Crystal record: La2TiN2S2 (P-6m2)

This crystal was built from La2ZrN2S2 (P-6m2; itself a randomly generated crystal) by replacing Zr by Ti.

VASP relaxed the cell in r2SCAN, with PBE PAW potentials (N, S, Ti_sv, La), a 520 eV cutoff, Gaussian smearing of 0.02 eV. That geometry also served for the hybrid HSE06 (VASP). A copy was also relaxed with PBE (VASP) and the machine-learned potential PET-MAD-S 1.6.

Computing times, on virtual CPUs of a shared server
Method | k-points | One run
r2SCAN (VASP) | 8×8×2 | 3.4 min on 1 CPU
PBE (VASP) | 8×8×2 | 97 s on 1 CPU
HSE06 (VASP) | 4×4×1 | 3.7 min on 1 CPU
PET-MAD-S 1.6 | n/a | under 1 s on 1 CPU
One run is the wall time to compute the 7-atom cell from scratch, at fixed geometry with those k-points, plus any analysis of its bands, orbitals and charges, which differs between methods.

A machine-learned potential finds that this structure, once disturbed, distorts and gains at least 211 meV per atom. The formation energy's elemental references include the S8 molecule.

Hexagonal, P-6m2 (No. 187), with a = 3.608 Å, c = 11.836 Å
N 1e (2/3, 1/3, 0), 1d (1/3, 2/3, 1/2)
S 2i (2/3, 1/3, 0.2909)
Ti 1f (2/3, 1/3, 1/2)
La 2g (0, 0, 0.1340)

Ti has 3 N at 2.08 and 2 S at 2.47 Å.

Property | Method and value
Band gap (eV) | r2SCAN gives 0.04, HSE06 gives 0.39, PBE gives 0.00
Formation energy (eV/atom) | r2SCAN gives −1.472, PBE gives −1.220, PET-MAD-S 1.6 gives −1.506
Volume per atom (Å³) | r2SCAN gives 19.07, PBE gives 19.19, PET-MAD-S 1.6 gives 19.08
Bulk modulus (GPa) | PET-MAD-S 1.6 gives 104

The r2SCAN gap is so narrow that the bands may be crossed or inverted. mBJ in the program VASP has no result, as it failed a test of convergence.

At 0 K, PET-MAD-S 1.6 finds it unstable, with imaginary vibration in a supercell of 28 atoms (down to 98i cm⁻¹).